Relaxed structures from a DFT study of these cases:
- bis(cyclopentadienyl)dihydridomolybdenum adsorbed on a full inhibitor layer of bis(dimethylamino)dimethylsilane (bound by SiMe2(NMe2)2 → SiC4H12N* + C2H6N*; 1.1 per nm²) on bare TiN(100)
- the reaction MoCp2H2 → MoH2(C5H5)* + C5H5* (MoCp2H2 = bis(cyclopentadienyl)dihydridomolybdenum) at a full inhibitor layer of bis(dimethylamino)dimethylsilane (bound by SiMe2(NMe2)2 → SiC4H12N* + C2H6N*; 1.1 per nm²) on bare TiN(100)
- the reaction [C2H6N]* + MoCp2H2 → H* + [C2H6N]MoH(C5H5)2 (MoCp2H2 = bis(cyclopentadienyl)dihydridomolybdenum) at a full inhibitor layer of bis(dimethylamino)dimethylsilane (bound by SiMe2(NMe2)2 → SiC4H12N* + C2H6N*; 1.1 per nm²) on bare TiN(100)
- bis(cyclopentadienyl)dihydridomolybdenum adsorbed on a full inhibitor layer of bis(dimethylamino)dimethylsilane (bound by SiMe2(NMe2)2 → SiC4H12N* + C2H6N*; 1.1 per nm²), less one molecule per cell, on bare TiN(100)
- the reaction MoCp2H2 → MoH2(C5H5)* + C5H5* (MoCp2H2 = bis(cyclopentadienyl)dihydridomolybdenum) at a full inhibitor layer of bis(dimethylamino)dimethylsilane (bound by SiMe2(NMe2)2 → SiC4H12N* + C2H6N*; 1.1 per nm²), less one molecule per cell, on bare TiN(100)

They can include metastable forms and reference structures, such as a clean host or a free molecule. Learned potentials proposed many of the starting structures, and made any amorphous part.

A slab (C22H48MoN84Si2Ti80), relaxed in r2SCAN+rVV10 with the first 80 atoms held:
237
Lattice="13.3585 0 0 0 13.3585 0 0 0 27.5" pbc="T T F"
N 0 0 6
N 6.679 0 6
Ti 4.676 0.668 6
Ti 11.355 0.668 6
N 2.672 1.336 6
N 9.351 1.336 6
Ti 0.668 2.004 6
Ti 7.347 2.004 6
N 5.343 2.672 6
N 12.023 2.672 6
Ti 3.34 3.34 6
Ti 10.019 3.34 6
N 1.336 4.008 6
N 8.015 4.008 6
Ti 6.011 4.676 6
Ti 12.691 4.676 6
N 4.008 5.343 6
N 10.687 5.343 6
Ti 2.004 6.011 6
Ti 8.683 6.011 6
N 0 6.679 6
N 6.679 6.679 6
Ti 4.676 7.347 6
Ti 11.355 7.347 6
N 2.672 8.015 6
N 9.351 8.015 6
Ti 0.668 8.683 6
Ti 7.347 8.683 6
N 5.343 9.351 6
N 12.023 9.351 6
Ti 3.34 10.019 6
Ti 10.019 10.019 6
N 1.336 10.687 6
N 8.015 10.687 6
Ti 6.011 11.355 6
Ti 12.691 11.355 6
N 4.008 12.023 6
N 10.687 12.023 6
Ti 2.004 12.691 6
Ti 8.683 12.691 6
Ti 0 0 8.112
Ti 6.679 0 8.112
N 4.676 0.668 8.112
N 11.355 0.668 8.112
Ti 2.672 1.336 8.112
Ti 9.351 1.336 8.112
N 0.668 2.004 8.112
N 7.347 2.004 8.112
Ti 5.343 2.672 8.112
Ti 12.023 2.672 8.112
N 3.34 3.34 8.112
N 10.019 3.34 8.112
Ti 1.336 4.008 8.112
Ti 8.015 4.008 8.112
N 6.011 4.676 8.112
N 12.691 4.676 8.112
Ti 4.008 5.343 8.112
Ti 10.687 5.343 8.112
N 2.004 6.011 8.112
N 8.683 6.011 8.112
Ti 0 6.679 8.112
Ti 6.679 6.679 8.112
N 4.676 7.347 8.112
N 11.355 7.347 8.112
Ti 2.672 8.015 8.112
Ti 9.351 8.015 8.112
N 0.668 8.683 8.112
N 7.347 8.683 8.112
Ti 5.343 9.351 8.112
Ti 12.023 9.351 8.112
N 3.34 10.019 8.112
N 10.019 10.019 8.112
Ti 1.336 10.687 8.112
Ti 8.015 10.687 8.112
N 6.011 11.355 8.112
N 12.691 11.355 8.112
Ti 4.008 12.023 8.112
Ti 10.687 12.023 8.112
N 2.004 12.691 8.112
N 8.683 12.691 8.112
Ti 4.69 0.657 10.247
Ti 11.396 0.658 10.207
N 2.677 1.33 10.245
N 9.364 1.339 10.238
Ti 0.672 1.999 10.239
Ti 7.334 1.999 10.215
N 12.026 2.672 10.24
Ti 3.329 3.335 10.221
Ti 10.025 3.358 10.223
Ti 12.698 4.68 10.229
N 4.011 5.343 10.248
N 10.693 5.342 10.238
Ti 2.001 5.989 10.216
Ti 8.697 6.017 10.231
N 0.001 6.68 10.237
Ti 11.347 7.331 10.249
Ti 4.683 7.364 10.196
N 2.668 8.015 10.225
N 9.345 8.019 10.225
Ti 0.656 8.684 10.216
Ti 7.325 8.684 10.222
N 5.347 9.354 10.243
N 12.024 9.356 10.23
Ti 3.376 10.021 10.209
Ti 10.027 10.007 10.219
N 1.343 10.686 10.227
N 8.018 10.687 10.23
Ti 6.003 11.347 10.224
Ti 12.7 11.383 10.201
N 4 12.024 10.226
N 10.682 12.026 10.232
Ti 1.976 12.701 10.227
Ti 8.664 12.704 10.223
N 6.676 13.354 10.239
N 0.003 0.006 10.254
N 5.343 2.677 10.291
N 1.331 4.001 10.26
N 8.007 4.011 10.271
Ti 6.007 4.669 10.303
N 6.679 6.67 10.252
Ti 2.573 1.358 12.239
Ti 9.373 1.359 12.22
Ti 12.056 2.657 12.234
Ti 0.097 6.666 12.231
N 4.648 7.365 12.235
Ti 2.676 8.048 12.211
Ti 9.274 8.058 12.23
Ti 12.056 9.434 12.207
Ti 1.321 10.687 12.205
Ti 8.014 10.681 12.214
Ti 3.991 11.916 12.236
Ti 10.662 12.032 12.216
N 11.352 0.668 12.34
N 7.366 1.986 12.33
Ti 5.358 2.724 12.349
N 3.325 3.307 12.293
Ti 8.034 3.998 12.306
N 12.695 4.685 12.343
Ti 10.67 5.241 12.317
Ti 3.946 5.368 12.307
N 8.713 6.025 12.325
Ti 6.685 6.706 12.31
N 3.327 10.014 12.319
N 12.683 11.343 12.338
N 6.015 11.35 12.326
Ti 6.802 13.342 12.301
N 0.661 2 12.379
N 10.027 3.322 12.404
Ti 1.318 4.029 12.407
N 6.003 4.691 12.378
N 2.015 6.032 12.363
N 0.668 8.694 12.374
N 7.345 8.688 12.392
N 10.027 10.031 12.37
N 2.003 12.683 12.355
N 8.709 12.689 12.391
Ti 5.363 9.311 12.519
N 4.68 0.657 12.627
N 11.37 7.389 12.621
Ti 13.338 13.325 12.562
H 2.528 3.85 14.224
H 4.328 5.476 14.163
H 6.617 6.333 14.189
Si 4.783 0.269 14.335
Si 11.131 7.243 14.341
Mo 5.874 4.764 14.44
H 8.672 8.041 14.507
H 3.042 9.06 14.533
N 5.151 9.129 14.479
H 4.227 11.043 14.468
N 13.211 13.182 14.531
N 6.545 0.016 14.633
N 10.78 5.52 14.587
H 0.934 11.38 14.697
H 7.242 2.011 14.794
C 1.666 4.155 14.819
H 8.679 5.716 14.782
H 6.311 11.286 14.802
H 8.49 0.744 14.91
H 2.664 1.146 14.883
H 12.091 1.567 14.865
H 12.804 4.935 14.873
H 3.861 7.513 14.907
C 3.962 12.024 14.88
H 2.882 12.164 14.892
H 3.81 2.49 14.993
H 9.334 4.102 15.038
C 9.646 8.195 14.988
C 3.916 8.605 15.021
H 9.849 9.268 15.018
H 7.969 11.883 15.013
H 11.601 3.653 15.066
H 2.18 6.317 15.09
H 0.163 7.317 15.113
H 7.152 9.375 15.055
C 7.463 1.021 15.187
C 3.669 1.442 15.231
C 11.813 4.712 15.246
C 9.511 5.169 15.211
H 12.745 8.909 15.164
C 0.167 11.961 15.225
C 6.911 12.08 15.226
H 11.265 0.073 15.342
C 12.251 0.578 15.298
C 12.586 7.838 15.331
H 12.641 11.303 15.33
C 6.216 8.977 15.445
C 1.735 5.423 15.501
H 0.95 2.176 15.586
H 6.39 7.925 15.697
C 1.115 3.228 15.768
H 4.28 11.947 15.928
H 9.493 7.851 16.017
H 3.811 8.83 16.094
H 0.551 12.151 16.239
H 12.584 0.73 16.335
H 7.415 1.033 16.283
H 3.629 1.325 16.316
H 5.631 2.296 16.327
C 5.741 3.363 16.345
H 11.793 4.872 16.327
H 9.548 5.331 16.297
H 6.787 12.088 16.317
H 3.626 4.105 16.364
C 4.685 4.307 16.372
H 12.388 7.688 16.397
H 5.987 9.509 16.383
H 7.944 3.599 16.5
C 6.97 4.056 16.458
C 5.272 5.602 16.5
C 6.682 5.435 16.552
H 4.732 6.528 16.593
H 7.404 6.229 16.65
C 1.222 5.27 16.775
C 0.835 3.907 16.94
H 1.116 6.05 17.519
H 0.374 3.486 17.826

A slab (C10H31N83Si2Ti80), relaxed in r2SCAN+rVV10 with the first 80 atoms held:
206
Lattice="13.3585 0 0 0 13.3585 0 0 0 27.5" pbc="T T F"
N 0 0 6
N 6.679 0 6
Ti 4.676 0.668 6
Ti 11.355 0.668 6
N 2.672 1.336 6
N 9.351 1.336 6
Ti 0.668 2.004 6
Ti 7.347 2.004 6
N 5.343 2.672 6
N 12.023 2.672 6
Ti 3.34 3.34 6
Ti 10.019 3.34 6
N 1.336 4.008 6
N 8.015 4.008 6
Ti 6.011 4.676 6
Ti 12.691 4.676 6
N 4.008 5.343 6
N 10.687 5.343 6
Ti 2.004 6.011 6
Ti 8.683 6.011 6
N 0 6.679 6
N 6.679 6.679 6
Ti 4.676 7.347 6
Ti 11.355 7.347 6
N 2.672 8.015 6
N 9.351 8.015 6
Ti 0.668 8.683 6
Ti 7.347 8.683 6
N 5.343 9.351 6
N 12.023 9.351 6
Ti 3.34 10.019 6
Ti 10.019 10.019 6
N 1.336 10.687 6
N 8.015 10.687 6
Ti 6.011 11.355 6
Ti 12.691 11.355 6
N 4.008 12.023 6
N 10.687 12.023 6
Ti 2.004 12.691 6
Ti 8.683 12.691 6
Ti 0 0 8.112
Ti 6.679 0 8.112
N 4.676 0.668 8.112
N 11.355 0.668 8.112
Ti 2.672 1.336 8.112
Ti 9.351 1.336 8.112
N 0.668 2.004 8.112
N 7.347 2.004 8.112
Ti 5.343 2.672 8.112
Ti 12.023 2.672 8.112
N 3.34 3.34 8.112
N 10.019 3.34 8.112
Ti 1.336 4.008 8.112
Ti 8.015 4.008 8.112
N 6.011 4.676 8.112
N 12.691 4.676 8.112
Ti 4.008 5.343 8.112
Ti 10.687 5.343 8.112
N 2.004 6.011 8.112
N 8.683 6.011 8.112
Ti 0 6.679 8.112
Ti 6.679 6.679 8.112
N 4.676 7.347 8.112
N 11.355 7.347 8.112
Ti 2.672 8.015 8.112
Ti 9.351 8.015 8.112
N 0.668 8.683 8.112
N 7.347 8.683 8.112
Ti 5.343 9.351 8.112
Ti 12.023 9.351 8.112
N 3.34 10.019 8.112
N 10.019 10.019 8.112
Ti 1.336 10.687 8.112
Ti 8.015 10.687 8.112
N 6.011 11.355 8.112
N 12.691 11.355 8.112
Ti 4.008 12.023 8.112
Ti 10.687 12.023 8.112
N 2.004 12.691 8.112
N 8.683 12.691 8.112
N 13.357 0 10.239
Ti 11.343 0.633 10.21
Ti 4.688 0.664 10.21
N 2.675 1.332 10.24
N 9.354 1.339 10.237
Ti 0.668 2.003 10.216
Ti 7.336 1.984 10.229
N 5.345 2.668 10.235
N 12.021 2.665 10.235
Ti 3.347 3.324 10.216
Ti 10.028 3.359 10.226
N 1.333 4.008 10.234
N 8.014 4.005 10.232
Ti 6.007 4.673 10.218
Ti 12.67 4.699 10.233
N 4.007 5.35 10.236
N 10.687 5.348 10.236
Ti 1.998 6.015 10.223
Ti 8.709 6.012 10.228
N -0.001 6.684 10.235
N 6.681 6.679 10.236
Ti 11.352 7.337 10.218
Ti 4.68 7.374 10.199
N 2.672 8.019 10.231
N 9.344 8.026 10.241
Ti 0.661 8.68 10.225
Ti 7.319 8.695 10.226
N 12.021 9.35 10.241
Ti 3.382 10.012 10.219
Ti 10.035 10.042 10.224
N 1.336 10.687 10.238
N 8.014 10.687 10.241
Ti 6.002 11.359 10.236
Ti 12.655 11.367 10.216
N 4.009 12.025 10.237
N 10.68 12.023 10.231
Ti 2.012 12.692 10.223
Ti 8.691 12.686 10.228
N 6.685 13.351 10.241
N 5.348 9.355 10.257
Ti 2.584 1.366 12.229
Ti 9.372 1.362 12.228
Ti 12.053 2.659 12.221
Ti 5.359 2.764 12.23
Ti 1.34 4.005 12.218
Ti 8.007 4.007 12.216
Ti 3.98 5.349 12.221
Ti 0.101 6.66 12.237
Ti 6.667 6.656 12.221
Ti 2.684 8.04 12.224
Ti 9.267 8.049 12.224
Ti 12.051 9.446 12.228
Ti 1.331 10.69 12.214
Ti 8.015 10.686 12.231
Ti 3.969 11.937 12.235
Ti 13.346 13.335 12.232
Ti 10.644 5.23 12.311
N 4.669 7.324 12.318
N 6.01 11.365 12.346
Ti 6.799 13.347 12.307
N 11.362 0.679 12.357
N 0.665 2.001 12.398
N 7.344 2.013 12.366
N 3.336 3.338 12.382
N 10.019 3.32 12.397
N 6.004 4.682 12.398
N 12.7 4.679 12.372
N 2.013 6.017 12.397
N 8.677 6.018 12.37
N 0.667 8.693 12.383
N 7.349 8.679 12.389
N 3.332 10.023 12.358
N 10.017 10.008 12.356
N 12.7 11.355 12.366
Ti 10.656 12.038 12.449
N 2.001 12.692 12.383
N 8.692 12.697 12.374
Ti 5.36 9.334 12.52
N 4.655 0.679 12.694
N 11.362 7.369 12.68
H 10.657 12.006 14.236
Si 4.923 0.536 14.402
Si 11.325 7.102 14.389
N 5.206 9.158 14.519
N 6.633 0.052 14.636
H 3.109 9.069 14.626
N 10.718 5.43 14.655
H 0.464 6.629 14.727
H 7.403 2.016 14.842
H 12.625 4.533 14.848
H 6.224 11.336 14.839
H 3.972 11.567 14.762
H 5.209 3.011 14.885
H 8.68 5.973 14.858
H 9.148 8.263 14.87
H 7.252 9.23 14.971
H 7.938 11.808 15.016
H 8.586 0.708 15.051
H 11.251 3.441 15.082
H 9.031 4.254 15.09
H 3.933 7.545 15.067
C 3.997 8.652 15.119
H 2.796 12.841 15.141
C 13.021 7.223 15.187
H 0.002 8.262 15.186
H 10.519 9.323 15.155
C 6.9 12.091 15.235
C 3.853 12.573 15.19
C 7.553 1.02 15.251
C 4.649 2.162 15.296
H 3.592 2.441 15.261
C 11.628 4.454 15.272
C 9.397 5.272 15.278
H 6.503 7.657 15.297
C 10.173 8.29 15.258
C 6.334 8.757 15.321
H 12.956 6.886 16.226
H 3.923 8.92 16.185
H 4.133 12.468 16.244
H 7.42 1.05 16.341
H 4.944 2.07 16.346
H 10.103 8.051 16.324
H 6.792 12.128 16.328
H 11.682 4.592 16.36
H 9.449 5.413 16.366
H 6.197 9.024 16.382

A molecule (C12H17MoN), relaxed in r2SCAN+rVV10:
31
C12H17MoN
C 2.441 0.333 -0.595
N 1.297 0.912 0.054
C 1.709 1.788 1.118
H 3.029 -0.341 0.064
H 3.141 1.113 -0.933
H 2.141 -0.251 -1.467
H 2.185 1.25 1.965
H 0.862 2.342 1.519
H 2.457 2.514 0.761
Mo -0.499 -0.095 0.013
C -1.671 1.621 -1.108
C -0.602 1.294 -1.963
C -0.697 -0.062 -2.33
C -1.896 -0.575 -1.724
C -2.497 0.46 -0.958
H -1.842 2.581 -0.65
H 0.23 1.941 -2.186
H -0.035 -0.593 -2.996
H -2.296 -1.564 -1.874
H -3.429 0.411 -0.42
C -0.972 -2.249 0.464
C 0.464 -2.153 0.486
C 0.799 -1.329 1.581
C -0.38 -0.887 2.214
C -1.497 -1.457 1.527
H -1.545 -2.869 -0.203
H 1.156 -2.658 -0.168
H 1.798 -1.013 1.843
H -0.429 -0.229 3.065
H -2.532 -1.353 1.808
H -0.891 1.118 1.093

A slab (C16H30MoN82SiTi80), relaxed in r2SCAN+rVV10 with the first 80 atoms held:
210
Lattice="13.3585 0 0 0 13.3585 0 0 0 25" pbc="T T F"
N 0 0 6
N 6.679 0 6
Ti 4.676 0.668 6
Ti 11.355 0.668 6
N 2.672 1.336 6
N 9.351 1.336 6
Ti 0.668 2.004 6
Ti 7.347 2.004 6
N 5.343 2.672 6
N 12.023 2.672 6
Ti 3.34 3.34 6
Ti 10.019 3.34 6
N 1.336 4.008 6
N 8.015 4.008 6
Ti 6.011 4.676 6
Ti 12.691 4.676 6
N 4.008 5.343 6
N 10.687 5.343 6
Ti 2.004 6.011 6
Ti 8.683 6.011 6
N 0 6.679 6
N 6.679 6.679 6
Ti 4.676 7.347 6
Ti 11.355 7.347 6
N 2.672 8.015 6
N 9.351 8.015 6
Ti 0.668 8.683 6
Ti 7.347 8.683 6
N 5.343 9.351 6
N 12.023 9.351 6
Ti 3.34 10.019 6
Ti 10.019 10.019 6
N 1.336 10.687 6
N 8.015 10.687 6
Ti 6.011 11.355 6
Ti 12.691 11.355 6
N 4.008 12.023 6
N 10.687 12.023 6
Ti 2.004 12.691 6
Ti 8.683 12.691 6
Ti 0 0 8.112
Ti 6.679 0 8.112
N 4.676 0.668 8.112
N 11.355 0.668 8.112
Ti 2.672 1.336 8.112
Ti 9.351 1.336 8.112
N 0.668 2.004 8.112
N 7.347 2.004 8.112
Ti 5.343 2.672 8.112
Ti 12.023 2.672 8.112
N 3.34 3.34 8.112
N 10.019 3.34 8.112
Ti 1.336 4.008 8.112
Ti 8.015 4.008 8.112
N 6.011 4.676 8.112
N 12.691 4.676 8.112
Ti 4.008 5.343 8.112
Ti 10.687 5.343 8.112
N 2.004 6.011 8.112
N 8.683 6.011 8.112
Ti 0 6.679 8.112
Ti 6.679 6.679 8.112
N 4.676 7.347 8.112
N 11.355 7.347 8.112
Ti 2.672 8.015 8.112
Ti 9.351 8.015 8.112
N 0.668 8.683 8.112
N 7.347 8.683 8.112
Ti 5.343 9.351 8.112
Ti 12.023 9.351 8.112
N 3.34 10.019 8.112
N 10.019 10.019 8.112
Ti 1.336 10.687 8.112
Ti 8.015 10.687 8.112
N 6.011 11.355 8.112
N 12.691 11.355 8.112
Ti 4.008 12.023 8.112
Ti 10.687 12.023 8.112
N 2.004 12.691 8.112
N 8.683 12.691 8.112
Ti 4.696 0.661 10.214
Ti 11.362 0.661 10.222
N 2.674 1.333 10.232
N 9.356 1.336 10.246
Ti 0.649 2.002 10.21
Ti 7.342 1.991 10.234
N 5.347 2.667 10.235
N 12.022 2.67 10.243
Ti 3.352 3.337 10.214
Ti 10.038 3.33 10.224
N 1.338 4.011 10.227
N 8.021 4.003 10.237
Ti 6.005 4.672 10.226
Ti 12.681 4.662 10.214
N 10.686 5.342 10.237
N 4.009 5.355 10.234
Ti 2.009 6.019 10.206
Ti 8.683 6.009 10.212
N 0.005 6.679 10.234
N 6.68 6.678 10.235
Ti 11.362 7.347 10.211
Ti 4.688 7.371 10.206
N 2.668 8.02 10.237
N 9.341 8.016 10.233
Ti 0.655 8.712 10.223
Ti 7.309 8.694 10.216
Ti 3.358 10.019 10.237
Ti 10.037 10.017 10.214
N 8.015 10.684 10.239
Ti 5.997 11.351 10.235
N 4.005 12.025 10.24
Ti 1.995 12.674 10.243
Ti 8.676 12.696 10.246
N 6.681 13.352 10.246
N 5.339 9.354 10.258
N 12.025 9.36 10.27
N 1.332 10.689 10.264
Ti 12.685 11.36 10.26
N 10.686 12.02 10.251
N -0.001 13.357 10.257
Ti 2.61 1.374 12.204
Ti 5.362 2.766 12.232
Ti 1.34 4.021 12.209
Ti 8.031 4.01 12.223
Ti 3.989 5.35 12.22
Ti 10.686 5.33 12.225
Ti 0.013 6.671 12.216
Ti 6.676 6.665 12.226
Ti 2.679 8.016 12.225
Ti 9.341 8 12.209
Ti 8.001 10.661 12.222
Ti 3.971 11.939 12.244
Ti 0.002 0.077 12.298
N 11.356 0.673 12.314
Ti 9.388 1.357 12.252
N 0.7 2.037 12.303
Ti 12.035 2.665 12.339
N 4.668 7.322 12.326
N 0.677 8.643 12.334
N 9.982 9.978 12.317
Ti 1.331 10.679 12.337
N 6.01 11.358 12.346
Ti 10.631 12.016 12.314
Ti 6.812 13.343 12.322
N 7.353 2.017 12.372
N 3.342 3.348 12.379
N 10.02 3.348 12.376
N 6.013 4.681 12.4
N 12.697 4.69 12.367
N 2.006 6.016 12.378
N 8.686 6.007 12.387
N 11.35 7.331 12.362
N 7.348 8.67 12.359
Ti 12.01 9.323 12.371
N 3.33 10.015 12.382
N 12.683 11.38 12.369
N 2.011 12.723 12.362
N 8.698 12.681 12.419
Ti 5.349 9.328 12.541
N 4.66 0.682 12.677
H 10.935 11.668 14.188
H 0.985 11.104 14.256
Si 4.882 0.522 14.393
N 5.263 9.152 14.526
Mo 12.567 10.964 14.455
N 6.588 0.046 14.648
H 11.338 8.162 14.647
H 3.168 9.178 14.697
H 3.915 11.542 14.714
H 0.948 1.551 14.797
C 12.27 2.449 14.814
H 12.494 3.51 14.762
C 13.239 1.42 14.901
H 7.325 2.022 14.875
H 5.13 2.995 14.901
H 7.332 9.102 14.902
H 6.196 11.324 14.852
H 7.898 11.812 15.041
H 8.518 0.737 15.098
H 3.925 7.621 15.144
H 0.627 8.465 15.07
C 3.8 12.549 15.143
H 2.74 12.808 15.088
H 3.513 2.405 15.244
C 4.044 8.724 15.172
C 11.807 8.967 15.196
C 12.608 0.243 15.348
C 7.48 1.027 15.285
C 11.032 1.891 15.267
C 4.572 2.136 15.293
C 6.395 8.723 15.315
C 6.857 12.09 15.253
H 10.104 2.441 15.352
H 6.481 7.617 15.356
C 13.206 9.091 15.477
C 11.236 0.562 15.594
H 13.178 12.769 15.764
H 10.485 13.223 15.935
C 11.136 9.955 15.977
H 10.074 10.146 15.962
H 4.022 9.014 16.234
H 4.074 12.435 16.198
H 4.847 2.036 16.347
H 6.74 12.129 16.345
H 7.327 1.053 16.371
H 6.313 9.065 16.359
C 0.02 10.162 16.418
C 12.09 10.681 16.724
H 0.956 10.493 16.84
H 11.879 11.518 17.371

A slab (C16H30MoN82SiTi80), relaxed in r2SCAN+rVV10 with the first 80 atoms held:
210
Lattice="13.3585 0 0 0 13.3585 0 0 0 25" pbc="T T F"
N 0 0 6
N 6.679 0 6
Ti 4.676 0.668 6
Ti 11.355 0.668 6
N 2.672 1.336 6
N 9.351 1.336 6
Ti 0.668 2.004 6
Ti 7.347 2.004 6
N 5.343 2.672 6
N 12.023 2.672 6
Ti 3.34 3.34 6
Ti 10.019 3.34 6
N 1.336 4.008 6
N 8.015 4.008 6
Ti 6.011 4.676 6
Ti 12.691 4.676 6
N 4.008 5.343 6
N 10.687 5.343 6
Ti 2.004 6.011 6
Ti 8.683 6.011 6
N 0 6.679 6
N 6.679 6.679 6
Ti 4.676 7.347 6
Ti 11.355 7.347 6
N 2.672 8.015 6
N 9.351 8.015 6
Ti 0.668 8.683 6
Ti 7.347 8.683 6
N 5.343 9.351 6
N 12.023 9.351 6
Ti 3.34 10.019 6
Ti 10.019 10.019 6
N 1.336 10.687 6
N 8.015 10.687 6
Ti 6.011 11.355 6
Ti 12.691 11.355 6
N 4.008 12.023 6
N 10.687 12.023 6
Ti 2.004 12.691 6
Ti 8.683 12.691 6
Ti 0 0 8.112
Ti 6.679 0 8.112
N 4.676 0.668 8.112
N 11.355 0.668 8.112
Ti 2.672 1.336 8.112
Ti 9.351 1.336 8.112
N 0.668 2.004 8.112
N 7.347 2.004 8.112
Ti 5.343 2.672 8.112
Ti 12.023 2.672 8.112
N 3.34 3.34 8.112
N 10.019 3.34 8.112
Ti 1.336 4.008 8.112
Ti 8.015 4.008 8.112
N 6.011 4.676 8.112
N 12.691 4.676 8.112
Ti 4.008 5.343 8.112
Ti 10.687 5.343 8.112
N 2.004 6.011 8.112
N 8.683 6.011 8.112
Ti 0 6.679 8.112
Ti 6.679 6.679 8.112
N 4.676 7.347 8.112
N 11.355 7.347 8.112
Ti 2.672 8.015 8.112
Ti 9.351 8.015 8.112
N 0.668 8.683 8.112
N 7.347 8.683 8.112
Ti 5.343 9.351 8.112
Ti 12.023 9.351 8.112
N 3.34 10.019 8.112
N 10.019 10.019 8.112
Ti 1.336 10.687 8.112
Ti 8.015 10.687 8.112
N 6.011 11.355 8.112
N 12.691 11.355 8.112
Ti 4.008 12.023 8.112
Ti 10.687 12.023 8.112
N 2.004 12.691 8.112
N 8.683 12.691 8.112
Ti 4.691 0.661 10.221
Ti 11.377 0.655 10.212
N 2.676 1.329 10.248
N 9.358 1.337 10.231
Ti 0.662 1.997 10.195
Ti 7.333 1.995 10.223
N 5.339 2.667 10.242
N 12.021 2.669 10.239
Ti 3.341 3.329 10.229
Ti 10.03 3.338 10.218
N 1.335 4.007 10.238
N 8.017 4.006 10.235
Ti 6.003 4.671 10.229
Ti 12.687 4.667 10.222
N 10.688 5.343 10.237
N 4.006 5.351 10.239
Ti 2.007 6.012 10.218
Ti 8.684 6.012 10.212
N 0.005 6.681 10.238
N 6.679 6.677 10.236
Ti 11.361 7.347 10.222
Ti 4.685 7.372 10.206
N 2.668 8.018 10.239
N 9.343 8.017 10.238
Ti 0.661 8.707 10.232
Ti 7.311 8.694 10.219
Ti 3.364 10.019 10.236
Ti 10.035 10.019 10.222
N 8.019 10.683 10.236
Ti 6.003 11.349 10.232
Ti 12.692 11.369 10.24
N 4.005 12.026 10.246
N 10.687 12.02 10.248
Ti 1.987 12.687 10.238
Ti 8.675 12.694 10.233
N 6.679 13.353 10.235
N 5.342 9.353 10.258
N 12.026 9.359 10.25
N 1.338 10.689 10.264
N 0.002 13.355 10.259
Ti 2.578 1.374 12.248
Ti 9.366 1.363 12.213
Ti 5.356 2.758 12.24
Ti 1.334 4.019 12.236
Ti 8.032 4.011 12.222
Ti 3.984 5.347 12.228
Ti 10.684 5.336 12.228
Ti 0.013 6.67 12.225
Ti 6.677 6.661 12.227
Ti 2.673 8.02 12.232
Ti 9.341 8.003 12.217
Ti 8.016 10.664 12.222
Ti 3.988 11.937 12.247
N 11.337 0.671 12.272
N 0.663 2.015 12.263
Ti 12.049 2.67 12.288
N 4.669 7.32 12.328
Ti 12.004 9.314 12.28
Ti 1.347 10.692 12.328
N 6.019 11.356 12.341
N 12.689 11.362 12.323
Ti 10.64 12.041 12.315
N 2.019 12.716 12.335
Ti 6.817 13.342 12.302
Ti 13.346 0.022 12.418
N 7.352 2.018 12.358
N 3.336 3.342 12.393
N 10.022 3.342 12.396
N 6.01 4.677 12.401
N 12.692 4.687 12.37
N 2.002 6.016 12.39
N 8.685 6.009 12.386
N 11.351 7.338 12.381
N 0.668 8.667 12.37
N 7.353 8.671 12.359
N 3.337 10.017 12.381
N 10.003 9.997 12.361
N 8.705 12.689 12.398
Ti 5.359 9.323 12.529
N 4.679 0.67 12.715
H 1.081 11.291 14.24
H 11.094 12.213 14.226
Si 4.969 0.44 14.418
H 11.696 8.358 14.517
N 5.293 9.144 14.523
Mo 12.676 11.383 14.485
N 6.708 0.031 14.626
H 3.203 9.221 14.703
C 13.224 0.444 14.77
H 11.165 1.335 14.811
C 12.231 1.51 14.821
H 7.376 2.034 14.842
H 6.465 11.284 14.791
H 4.446 11.365 14.762
H 7.361 9.026 14.892
H 2.966 12.322 14.905
H 8.632 0.793 14.995
C 1.124 1.119 15.044
C 12.865 2.726 15.024
H 5.21 2.876 14.993
H 8.128 11.892 14.999
H 12.379 3.686 15.135
H 3.92 7.636 15.119
C 12.004 9.217 15.102
C 4.038 12.326 15.108
H 2.06 0.607 15.199
C 7.587 1.041 15.23
C 0.906 2.479 15.169
C 4.067 8.735 15.167
C 7.068 12.086 15.21
H 6.468 7.557 15.317
C 6.414 8.667 15.299
H 0.843 8.936 15.296
C 4.657 2.012 15.384
H 3.601 2.283 15.365
H 1.655 3.238 15.364
H 10.076 10.243 15.515
H 13 12.953 15.51
C 13.318 9.486 15.577
C 11.136 10.166 15.706
H 4.056 9.005 16.235
H 4.164 12.31 16.197
H 7.489 1.047 16.323
H 6.94 12.091 16.301
H 4.959 1.889 16.428
H 6.344 8.988 16.35
C 13.263 10.585 16.495
C 11.89 11.004 16.574
H 0.728 10.973 17.073
H 11.494 11.784 17.206
